Relaxed crystal structures

TiNb2V2O6 (Cmcm), relaxed in r2SCAN+U:
{"group": "Cmcm", "cell": {"a": 8.694, "b": 5.012, "c": 10.884}, "sites": [["Ti", "4c", 0, 0.3291, 0.25], ["Nb", "8g", 0.1641, 0.8366, 0.25], ["V", "8e", 0.3339, 0, 0], ["O", "8f", 0, 0.6505, 0.1284], ["O", "16h", 0.1706, 0.1737, 0.1274]]}

TiNb4V3O10 (C2/c), relaxed in r2SCAN+U:
{"group": "C2/c", "cell": {"a": 14.54, "b": 5.025, "c": 11.271, "beta": 104.96}, "sites": [["Ti", "4e", 0, 0.091, 0.25], ["Nb", "8f", 0.1002, 0.5877, 0.2493], ["Nb", "8f", 0.2001, 0.0909, 0.2555], ["V", "4c", 0.25, 0.25, 0], ["V", "8f", 0.0486, 0.247, -0.0007], ["O", "8f", 0.8768, 0.9121, 0.126], ["O", "8f", 0.9781, 0.4229, 0.1277], ["O", "8f", 0.0719, 0.9305, 0.1306], ["O", "8f", 0.1742, 0.4088, 0.1256], ["O", "8f", 0.2749, 0.9355, 0.1331]]}

TiNb6V4O14 (C2/c), relaxed in r2SCAN+U:
{"group": "C2/c", "cell": {"a": 20.388, "b": 5.031, "c": 11.284, "beta": 104.97}, "sites": [["Ti", "4e", 0, 0.0933, 0.25], ["Nb", "8f", 0.0713, 0.5904, 0.2493], ["Nb", "8f", 0.1428, 0.0941, 0.256], ["Nb", "8f", 0.2135, 0.5948, 0.2439], ["V", "8f", 0.0346, 0.247, 0.9993], ["V", "8f", 0.178, 0.248, -0.0002], ["O", "8f", 0.9123, 0.9145, 0.126], ["O", "8f", 0.9844, 0.4246, 0.1277], ["O", "8f", 0.0514, 0.9325, 0.1306], ["O", "8f", 0.1242, 0.4112, 0.1258], ["O", "8f", 0.1974, 0.9418, 0.1356], ["O", "8f", 0.2679, 0.4121, 0.125], ["O", "8f", 0.3396, 0.9389, 0.1333]]}

Nb3V3O8 (P2/m), relaxed in r2SCAN+U:
{"group": "P2/m", "cell": {"a": 4.98, "b": 5.784, "c": 10.879, "beta": 89.61}, "sites": [["V", "1a", 0, 0, 0], ["V", "1b", 0, 0.5, 0], ["V", "2l", 0.5, 0.246, 0.5], ["V", "2m", 0.6447, 0, 0.2435], ["Nb", "2n", 0.649, 0.5, 0.2427], ["Nb", "4o", 0.1445, 0.2473, 0.2565], ["O", "2m", 0.3053, 0, 0.138], ["O", "2n", 0.3028, 0.5, 0.1354], ["O", "4o", 0.7955, 0.2449, 0.3607], ["O", "2m", 0.3325, 0, 0.3731], ["O", "2n", 0.3282, 0.5, 0.3753], ["O", "4o", 0.8285, 0.2464, 0.1269]]}

Nb5V4O12 (Pmn21), relaxed in r2SCAN+U:
{"group": "Pmn2_1", "cell": {"a": 8.71, "b": 5.004, "c": 10.899}, "sites": [["V", "2a", 0, 0.7495, 0], ["V", "4b", 0.3339, 0.7467, -0.0022], ["V", "2a", 0, 0.3947, 0.2422], ["Nb", "4b", 0.3312, 0.3974, 0.2413], ["Nb", "4b", 0.1646, 0.8943, 0.2553], ["Nb", "2a", 0, 0.1031, 0.7548], ["O", "2a", 0, 0.0536, 0.1373], ["O", "4b", 0.3315, 0.05, 0.134], ["O", "4b", 0.1625, 0.547, 0.3592], ["O", "2a", 0, 0.4506, 0.8619], ["O", "2a", 0, 0.085, 0.3718], ["O", "4b", 0.3319, 0.0798, 0.3735], ["O", "4b", 0.1634, 0.5778, 0.1253], ["O", "2a", 0, 0.4216, 0.6233]]}

Nb5V4O12 (Pm), relaxed in r2SCAN+U:
{"group": "Pm", "cell": {"a": 5.126, "b": 9.102, "c": 5.519, "beta": 109.64}, "sites": [["V", "1a", 0.028, 0, 0], ["Nb", "2c", 0.553, 0.1772, 0.0154], ["Nb", "1b", 0.5571, 0.5, 0.03], ["Nb", "2c", 0.9757, 0.3357, 0.0132], ["V", "1a", 0.5059, 0, 0.4957], ["V", "2c", 0.4943, 0.329, 0.5184], ["O", "1a", 0.7514, 0, 0.2281], ["O", "2c", 0.7387, 0.3338, 0.2873], ["O", "2c", 0.2732, 0.1697, 0.2363], ["O", "1b", 0.2695, 0.5, 0.2555], ["O", "1a", 0.318, 0, 0.7967], ["O", "2c", 0.2822, 0.3331, 0.8132], ["O", "2c", 0.7589, 0.1623, 0.7507], ["O", "1b", 0.7427, 0.5, 0.7361]]}

Nb5V4O12 (Pm), relaxed in r2SCAN+U:
{"group": "Pm", "cell": {"a": 5.01, "b": 8.728, "c": 10.891, "beta": 90.2}, "sites": [["V", "1a", 0.75, 0, 0], ["V", "2c", 0.7489, 0.331, -0.0008], ["V", "1b", 0.2471, 0.5, 0.4961], ["V", "2c", 0.2447, 0.1645, 0.4944], ["V", "2c", 0.8964, 0.169, 0.2545], ["Nb", "1a", 0.3822, 0, 0.2391], ["Nb", "2c", 0.3938, 0.3313, 0.2407], ["Nb", "1b", 0.8977, 0.5, 0.2549], ["Nb", "1b", 0.601, 0.5, 0.7408], ["Nb", "2c", 0.601, 0.1666, 0.7405], ["Nb", "2c", 0.1011, 0.3333, 0.7539], ["Nb", "1a", 0.1012, 0, 0.7539], ["O", "1a", 0.0353, 0, 0.1416], ["O", "2c", 0.0451, 0.3307, 0.1369], ["O", "2c", 0.5493, 0.1625, 0.357], ["O", "1b", 0.5512, 0.5, 0.3614], ["O", "1a", 0.0719, 0, 0.3677], ["O", "2c", 0.0781, 0.3312, 0.3703], ["O", "2c", 0.5784, 0.1635, 0.125], ["O", "1b", 0.578, 0.5, 0.1229], ["O", "1b", 0.9464, 0.5, 0.6326], ["O", "2c", 0.9466, 0.1667, 0.6326], ["O", "2c", 0.448, 0.3331, 0.8621], ["O", "1a", 0.4486, 0, 0.862], ["O", "1b", 0.9177, 0.5, 0.8738], ["O", "2c", 0.9188, 0.1665, 0.8732], ["O", "2c", 0.4163, 0.333, 0.6213], ["O", "1a", 0.4165, 0, 0.6215]]}

Nb3V3O8 (Pmn21), relaxed in r2SCAN+U:
{"group": "Pmn2_1", "cell": {"a": 2.9, "b": 9.973, "c": 10.888}, "sites": [["V", "2a", 0, 0.3706, 0], ["V", "2a", 0, 0.8765, -0.005], ["V", "2a", 0, 0.2018, 0.2416], ["Nb", "2a", 0, 0.6978, 0.2404], ["Nb", "2a", 0, 0.0496, 0.7533], ["Nb", "2a", 0, 0.5565, 0.7562], ["O", "2a", 0, 0.0291, 0.136], ["O", "2a", 0, 0.5221, 0.1352], ["O", "2a", 0, 0.2216, 0.8603], ["O", "2a", 0, 0.731, 0.857], ["O", "2a", 0, 0.0421, 0.3689], ["O", "2a", 0, 0.5392, 0.3743], ["O", "2a", 0, 0.2085, 0.6214], ["O", "2a", 0, 0.7132, 0.6268]]}
